Relaxed structures from a DFT study of gaseous IrCp(CO)(NMe3); name: carbonyl(cyclopentadienyl)(trimethylamine)iridium

They can include metastable forms and fragments. An ion may have rearranged or come apart. Learned potentials proposed many of the starting structures.

The neutral form of IrCp(CO)(NMe3) (9 C, 14 H, 1 Ir, 1 N and 1 O atoms, singlet), relaxed in ωB97X-D3(BJ):
26
pbc="F F F"
Ir -0.889 0.31 0.053
C -1.469 1.146 2.103
C -0.089 1.396 1.931
C 0.087 2.274 0.792
C -1.188 2.553 0.249
C -2.154 1.792 1.009
H -1.927 0.554 2.892
H 0.708 1.035 2.581
H 1.033 2.687 0.444
H -1.404 3.202 -0.598
H -3.233 1.819 0.865
C -2.024 -0.671 -0.97
O -2.73 -1.317 -1.636
C 1.991 -0.534 0.069
N 0.74 -0.965 -0.587
C 0.492 -2.378 -0.219
C 0.935 -0.88 -2.052
H 2.197 0.511 -0.193
H 1.877 -0.616 1.156
H 2.835 -1.167 -0.26
H 0.34 -2.444 0.864
H -0.414 -2.734 -0.721
H 1.351 -3.007 -0.52
H 0.027 -1.222 -2.563
H 1.117 0.165 -2.329
H 1.791 -1.509 -2.361

The cation of IrCp(CO)(NMe3) (9 C, 14 H, 1 Ir, 1 N and 1 O atoms, charge +1, doublet), relaxed in ωB97X-D3(BJ):
26
pbc="F F F"
Ir -0.803 0.354 0.033
C -1.206 1.1 2.116
C 0.074 1.571 1.687
C -0.106 2.431 0.553
C -1.497 2.428 0.231
C -2.176 1.596 1.19
H -1.405 0.451 2.968
H 1.021 1.37 2.185
H 0.674 2.972 0.02
H -1.967 2.975 -0.586
H -3.25 1.416 1.23
C -2.023 -0.366 -1.219
O -2.813 -0.737 -1.951
C 2.01 -0.704 0.268
N 0.775 -0.989 -0.507
C 0.358 -2.391 -0.225
C 1.093 -0.86 -1.955
H 2.334 0.326 0.075
H 1.81 -0.837 1.338
H 2.811 -1.397 -0.037
H 0.105 -2.493 0.838
H -0.519 -2.647 -0.832
H 1.182 -3.08 -0.474
H 0.213 -1.122 -2.555
H 1.384 0.175 -2.175
H 1.921 -1.54 -2.214

The anion of IrCp(CO)(NMe3) (9 C, 14 H, 1 Ir, 1 N and 1 O atoms, charge -1, doublet), relaxed in ωB97X-D3(BJ):
26
pbc="F F F"
Ir -1.825 1.024 -0.373
C -1.586 0.762 1.923
C -0.325 1.159 1.374
C -0.45 2.472 0.816
C -1.819 2.861 0.952
C -2.52 1.805 1.637
H -1.794 -0.167 2.453
H 0.589 0.563 1.392
H 0.349 3.059 0.364
H -2.25 3.81 0.632
H -3.572 1.82 1.922
C -2.886 0.802 -1.814
O -3.579 0.652 -2.762
C 2.869 -2.191 -0.328
N 1.706 -1.335 -0.249
C 0.476 -2.108 -0.173
C 1.662 -0.387 -1.352
H 3.789 -1.583 -0.331
H 2.906 -2.863 0.546
H 2.877 -2.826 -1.247
H 0.491 -2.746 0.726
H -0.391 -1.428 -0.11
H 0.335 -2.763 -1.063
H 0.769 0.254 -1.26
H 2.56 0.252 -1.331
H 1.619 -0.896 -2.342
